Relaxed surfaces of Sr2CdO2I2 (P21/c)

Miller indices refer to the conventional cell with roughly a = 6.6 Å, b = 7.7 Å, c = 8.0 Å, beta = 114.7°. A slab's termination, or an adsorbate's site, needn't be the most stable one. Unless it was free, the lattice is the bulk crystal's, which may come from another functional.

A (011) slab (6 Cd, 12 I, 12 O and 12 Sr atoms), relaxed in r2SCAN+rVV10:
42
Lattice="6.5139 0 0 -3.158 10.3736 0 0 0 30.6341" pbc="T T F"
I 1.266 8.55 7.627
I 3.645 2.853 8.111
Sr 1.718 5.468 8.472
O -1.925 10.317 9.537
Sr -0.106 1.801 9.799
O 0.314 4.329 9.934
Cd 3.192 0.06 9.991
Cd -1.571 5.172 10.124
O 3.09 6.062 10.24
Sr 3.217 8.645 10.387
O 4.995 0.242 10.996
I -0.111 7.635 11.574
Sr 1.665 4.918 12.017
I 1.598 1.614 12.635
I 4.764 3.837 12.859
Sr 4.695 0.427 13.494
I 3.26 8.004 13.825
O 1.285 5.112 14.434
Sr -0.148 7.092 14.957
O 0.203 9.561 15.144
Cd 1.48 0.082 15.317
Cd 3.158 5.269 15.317
O 6.113 0.977 15.49
Sr -0.05 3.447 15.678
O -1.483 5.426 16.2
I 3.056 2.534 16.809
Sr 1.621 10.111 17.14
I 1.552 6.701 17.775
I -1.796 8.924 17.999
Sr 4.651 5.62 18.617
I -0.087 2.903 19.06
O 1.321 10.296 19.638
Sr 3.099 1.893 20.247
O 3.226 4.476 20.394
Cd 1.373 5.366 20.51
Cd 6.282 0.104 20.643
O -0.512 6.209 20.7
Sr -0.091 8.737 20.835
O 1.727 0.221 21.097
Sr 4.598 5.07 22.162
I 2.671 7.685 22.524
I 5.05 1.988 23.007

A (10-2) slab (6 Cd, 12 I, 12 O and 12 Sr atoms), relaxed in r2SCAN+rVV10:
42
Lattice="7.3546 0 0 0 12.127 0 0 0 26.2749" pbc="T T F"
I 2.72 4.37 7.46
I 0.957 10.433 7.46
Sr 1.018 1.659 8.586
Sr 2.659 7.723 8.586
O 6.667 3.233 8.809
O 4.365 9.297 8.809
Cd 0.058 5.103 9.14
Cd 3.619 11.167 9.14
O 2.982 0.901 9.807
O 0.696 6.965 9.807
Sr 4.664 2.744 9.985
Sr 6.368 8.807 9.985
I 4.612 6.038 10.695
I 6.42 12.101 10.695
I 1.034 3.489 11.689
I 2.644 9.552 11.689
Sr 2.715 0.751 12.366
O 4.472 2.502 12.442
Sr 0.962 6.815 12.366
O 6.56 8.566 12.442
Cd 3.677 4.327 13.137
Cd 0 10.39 13.137
O 0.795 0.088 13.833
O 2.882 6.151 13.833
Sr 6.392 1.839 13.909
Sr 4.64 7.902 13.909
I 6.321 5.164 14.586
I 4.711 11.228 14.586
I 2.743 2.616 15.58
I 0.935 8.679 15.58
Sr 2.691 5.909 16.29
Sr 0.986 11.973 16.29
O 6.659 1.689 16.468
O 4.373 7.752 16.468
Cd 7.296 3.55 17.135
Cd 3.736 9.614 17.135
O 0.688 5.42 17.465
O 2.99 11.484 17.465
Sr 4.696 0.931 17.689
Sr 6.336 6.994 17.689
I 4.635 4.284 18.814
I 6.397 10.347 18.814

A (11-3) slab (10 Cd, 20 I, 20 O and 20 Sr atoms), relaxed in r2SCAN+rVV10:
70
Lattice="9.8245 0 0 -0.907 14.1539 0 0 0 29.778" pbc="T T F"
I 7.962 4.532 7.947
I 3.227 1.1 9.304
I 5.727 12.898 9.449
Sr 6.829 2.002 9.62
O -0.126 12.141 9.6
Sr 0.744 3.554 9.729
Cd -0.373 6.926 9.861
Cd -0.868 13.996 9.876
I 4.114 9.075 9.953
O 1.277 5.77 10.109
O 7.904 8.161 10.134
Sr 8.005 10.496 10.194
Sr 2.106 11.873 10.254
O 9.064 1.672 10.39
O 6.156 2.204 11.845
Sr 2.566 6.588 11.943
Sr 6.485 7.818 11.988
I 0.725 9.423 12.062
I 8.52 4.991 12.233
Cd 5.065 11.243 12.205
O 3.282 12.326 12.317
Cd 5.525 4.128 12.354
O 6.887 10.262 12.37
I 2.417 3.262 12.635
Sr 4.449 0.566 12.663
O 4.84 6.022 12.759
I -0.269 13.277 12.84
Sr 8.45 1.811 12.868
O 1.873 6.449 14.319
Sr 2.158 11.891 14.537
I 6.029 13.44 14.491
I 4.321 9.259 14.59
Sr 8.053 10.668 14.556
O 3.453 0.211 14.845
Cd 1.64 1.272 14.889
O 9.652 2.333 14.933
Cd 1.187 8.349 14.889
Sr 0.215 4.807 15.24
Sr 4.145 6.029 15.222
I 7.877 7.439 15.188
I 6.169 3.258 15.287
O 0.501 10.249 15.459
Sr 4.655 0.733 16.91
I 2.643 3.421 16.938
O 7.358 10.675 17.019
Sr 8.656 1.978 17.115
I -0.044 13.435 17.143
O 5.311 6.436 17.408
Cd 6.673 12.57 17.424
O 8.916 4.371 17.461
I 3.678 11.706 17.545
Cd 7.133 5.454 17.573
I 1.648 7.275 17.716
Sr 5.713 8.88 17.79
Sr -0.193 10.109 17.835
O 6.949 0.339 17.933
O 4.041 0.871 19.388
Sr 0.268 4.824 19.524
Sr 4.193 6.202 19.584
O 4.295 8.536 19.643
O 1.097 10.928 19.669
I 8.084 7.622 19.824
Cd 3.242 2.702 19.902
Cd 2.747 9.771 19.917
Sr 1.63 13.143 20.049
Sr 6.276 0.542 20.158
O 2.5 4.557 20.178
I 6.471 3.799 20.329
I 0.053 1.443 20.474
I 4.236 12.166 21.831

A (010) slab (4 Cd, 8 I, 8 O and 8 Sr atoms), relaxed in r2SCAN+rVV10:
28
Lattice="6.5139 0 0 -3.158 7.3158 0 0 0 28.4582" pbc="T T F"
I 1.689 6.642 7.268
Sr -1.588 5.192 7.834
O 3.632 3.372 8.155
Cd 1.738 3.805 8.72
O -0.172 4.136 9.415
I 1.541 0.693 9.605
Sr 4.921 2.025 9.631
Sr 0.12 5.753 11.397
I 3.271 4.319 11.523
O 4.623 0.469 11.598
Cd 3.35 7.288 12.365
O -1.289 6.774 13.143
I 0.103 2.908 13.343
Sr 3.222 1.495 13.409
Sr -1.614 5.153 15.049
I 1.781 6.566 15.115
O 3.547 3.116 15.315
Cd 1.672 3.631 16.094
I 1.593 0.661 16.935
O -0.213 4.126 16.86
Sr 4.956 2.095 17.061
Sr 0.085 5.683 18.828
I 3.219 4.351 18.853
O 4.664 0.478 19.043
Cd 0.06 0.147 19.739
O -1.204 7.03 20.304
Sr 3.248 1.534 20.625
I 0.011 2.984 21.19
